Relaxed structures: Fm-3m Pt(110) on P3121 GeO2(10-11)

6 cells of Pt(110) on 2 of GeO2(10-11), with [1-1-2] along [1-210]; the film is strained by +3.9% and +2.2% in the plane and −2.7% along its normal. The learned potential PET-MAD placed the film on the substrate, for up to three pairs of terminations. DFT then relaxed up to 6 Å on each side of the interface, with the rest of the substrate held and the rest of the film rigid, and the same atoms of each slab alone.

The interface (Ge36O72Pt54), relaxed in r2SCAN+rVV10:
162
Lattice="4.9275 0 0 0 14.1621 0 0 0 44.8" pbc="T T F"
O 1.524 1.927 6.537
O 3.988 9.008 6.537
O 4.482 4.033 7.245
O 2.019 11.114 7.245
Ge 0.605 2.662 7.687
Ge 3.069 9.743 7.687
O 2.32 5.785 7.832
O 4.783 12.866 7.832
Ge 3.925 5.257 8.284
Ge 1.462 12.338 8.284
O 4.749 6.808 8.381
O 2.285 13.889 8.381
Ge 1.492 7.062 8.635
Ge 3.956 14.143 8.635
O 4.391 1.62 8.692
O 1.927 8.701 8.692
O 1.402 3.348 9.172
O 3.866 10.428 9.172
O 3.895 4.797 9.993
O 1.431 11.878 9.993
O 1.803 6.716 10.589
O 4.267 13.797 10.589
Ge 1.156 2.746 10.765
Ge 3.62 9.827 10.765
O 2.004 1.218 11.065
O 4.468 8.299 11.065
Ge 2.807 5.279 11.227
Ge 0.343 12.361 11.227
O 4.503 2.464 11.452
O 2.039 9.545 11.452
Ge 3.618 1 11.654
Ge 1.154 8.081 11.654
O 1.726 4.053 11.798
O 4.19 11.134 11.798
O 3.76 5.784 12.585
O 1.296 12.865 12.585
O 3.76 0.464 13.296
O 1.296 7.545 13.296
O 1.726 2.195 14.083
O 4.19 9.276 14.083
Ge 3.564 5.299 14.257
Ge 1.1 12.38 14.257
O 4.369 3.769 14.547
O 1.905 10.85 14.547
Ge 2.727 0.869 14.643
Ge 0.264 7.95 14.643
O 1.905 5.05 14.739
O 4.369 12.131 14.739
Ge 1.1 3.521 15.028
Ge 3.564 10.602 15.028
O 4.19 6.625 15.203
O 1.726 13.706 15.203
O 3.76 1.275 15.99
O 1.296 8.356 15.99
O 1.296 3.035 16.701
O 3.76 10.116 16.701
O 4.19 4.766 17.488
O 1.726 11.847 17.488
Ge 3.564 0.789 17.663
Ge 1.1 7.871 17.663
Ge 0.264 3.441 18.048
O 1.905 6.341 17.952
Ge 2.727 10.522 18.048
O 4.369 13.422 17.952
O 1.905 0.541 18.144
O 4.369 7.622 18.144
Ge 3.564 6.092 18.433
Ge 1.1 13.173 18.433
O 4.19 2.115 18.608
O 1.726 9.196 18.608
O 1.296 3.846 19.395
O 3.76 10.927 19.395
O 3.76 5.607 20.106
O 1.296 12.688 20.106
O 4.163 0.243 20.746
O 1.764 7.313 20.924
Ge 1.091 3.353 21.067
Ge 3.565 10.439 21.068
O 1.893 1.822 21.299
O 4.371 8.907 21.35
Ge 0.219 13.114 21.409
O 4.357 3.088 21.516
Ge 2.752 5.983 21.501
O 1.905 10.171 21.514
Ge 3.551 1.543 21.746
Ge 1.103 8.652 21.825
O 1.732 4.665 22.014
O 4.201 11.761 21.995
O 1.269 13.561 22.71
O 3.679 6.392 22.936
O 3.803 0.897 23.336
O 1.212 8.148 23.487
O 2.093 2.744 24.343
Ge 1.109 12.958 24.343
O 1.972 11.448 24.458
O 4.909 4.458 24.587
Ge 3.869 5.839 24.585
O 4.165 9.942 24.638
Ge 2.951 1.273 24.817
Ge 0.441 8.736 24.933
O 4.4 12.766 24.87
O 1.839 0.029 25.356
Ge 3.454 11.36 25.441
Ge 1.345 3.829 25.513
O 2.422 5.381 25.512
O 4.489 7.244 25.516
O 4.17 1.579 26.004
O 1.713 9.08 26.05
Pt 2.851 12.034 27.642
Pt 4.556 0.591 27.672
Pt 1.279 2.992 27.711
Pt 2.781 5.271 27.711
Pt 4.333 7.482 27.715
Pt 1.055 9.905 27.74
Pt 2.068 0.45 28.834
Pt 0.356 12.32 28.793
Pt 3.677 2.829 28.941
Pt 0.306 5.185 28.954
Pt 1.878 7.562 28.968
Pt 3.609 9.857 28.973
Pt 4.438 0.41 30.293
Pt 1.132 2.755 30.339
Pt 2.778 5.115 30.293
Pt 4.383 7.53 30.303
Pt 1.177 9.909 30.348
Pt 2.81 12.255 30.31
Pt 1.954 0.412 31.625
Pt 0.338 12.231 31.613
Pt 3.593 2.765 31.664
Pt 0.305 5.14 31.669
Pt 1.955 7.48 31.673
Pt 3.621 9.87 31.675
Pt 4.423 0.415 33.022
Pt 1.138 2.776 33.022
Pt 2.78 5.136 33.022
Pt 4.423 7.496 33.022
Pt 1.138 9.857 33.022
Pt 2.78 12.217 33.022
Pt 1.961 0.418 34.346
Pt 3.604 2.779 34.346
Pt 0.319 5.139 34.346
Pt 1.961 7.499 34.346
Pt 3.604 9.86 34.346
Pt 0.319 12.22 34.346
Pt 4.428 0.419 35.665
Pt 1.143 2.78 35.665
Pt 2.785 5.14 35.665
Pt 4.428 7.501 35.665
Pt 1.143 9.861 35.665
Pt 2.785 12.221 35.665
Pt 1.971 0.416 37.183
Pt 3.613 2.776 37.183
Pt 0.328 5.137 37.183
Pt 1.971 7.497 37.183
Pt 3.613 9.857 37.183
Pt 0.328 12.218 37.183
Pt 4.437 0.417 38.258
Pt 1.152 2.777 38.258
Pt 2.794 5.138 38.258
Pt 4.437 7.498 38.258
Pt 1.152 9.858 38.258
Pt 2.794 12.219 38.258

The strained slab of Fm-3m Pt(110) alone (Pt54), relaxed in r2SCAN+rVV10:
54
Lattice="4.9275 0 0 0 14.1621 0 0 0 24" pbc="T T F"
Pt 4.538 0.768 6.782
Pt 1.257 3.129 6.782
Pt 2.899 5.49 6.781
Pt 4.535 7.849 6.78
Pt 1.245 10.207 6.781
Pt 2.89 12.568 6.781
Pt 2.055 0.716 7.797
Pt 3.701 3.078 7.797
Pt 0.416 5.438 7.798
Pt 2.053 7.796 7.799
Pt 3.69 10.155 7.799
Pt 0.407 12.516 7.798
Pt 4.395 0.447 9.374
Pt 1.111 2.807 9.374
Pt 2.753 5.168 9.374
Pt 4.396 7.529 9.374
Pt 1.109 9.889 9.374
Pt 2.752 12.249 9.374
Pt 1.922 0.412 10.6
Pt 3.565 2.772 10.599
Pt 0.28 5.133 10.6
Pt 1.922 7.493 10.601
Pt 3.564 9.854 10.6
Pt 0.279 12.214 10.6
Pt 4.402 0.422 12.006
Pt 1.117 2.783 12.006
Pt 2.76 5.143 12.006
Pt 4.402 7.503 12.006
Pt 1.117 9.864 12.006
Pt 2.76 12.224 12.006
Pt 1.94 0.425 13.331
Pt 3.583 2.786 13.331
Pt 0.298 5.146 13.331
Pt 1.94 7.506 13.331
Pt 3.583 9.867 13.331
Pt 0.298 12.227 13.331
Pt 4.407 0.427 14.65
Pt 1.122 2.787 14.65
Pt 2.764 5.147 14.65
Pt 4.407 7.508 14.65
Pt 1.122 9.868 14.65
Pt 2.764 12.228 14.65
Pt 1.95 0.423 16.167
Pt 3.592 2.783 16.167
Pt 0.307 5.144 16.167
Pt 1.95 7.504 16.167
Pt 3.592 9.864 16.167
Pt 0.307 12.225 16.167
Pt 4.416 0.424 17.242
Pt 1.131 2.784 17.242
Pt 2.773 5.145 17.242
Pt 4.416 7.505 17.242
Pt 1.131 9.865 17.242
Pt 2.773 12.226 17.242
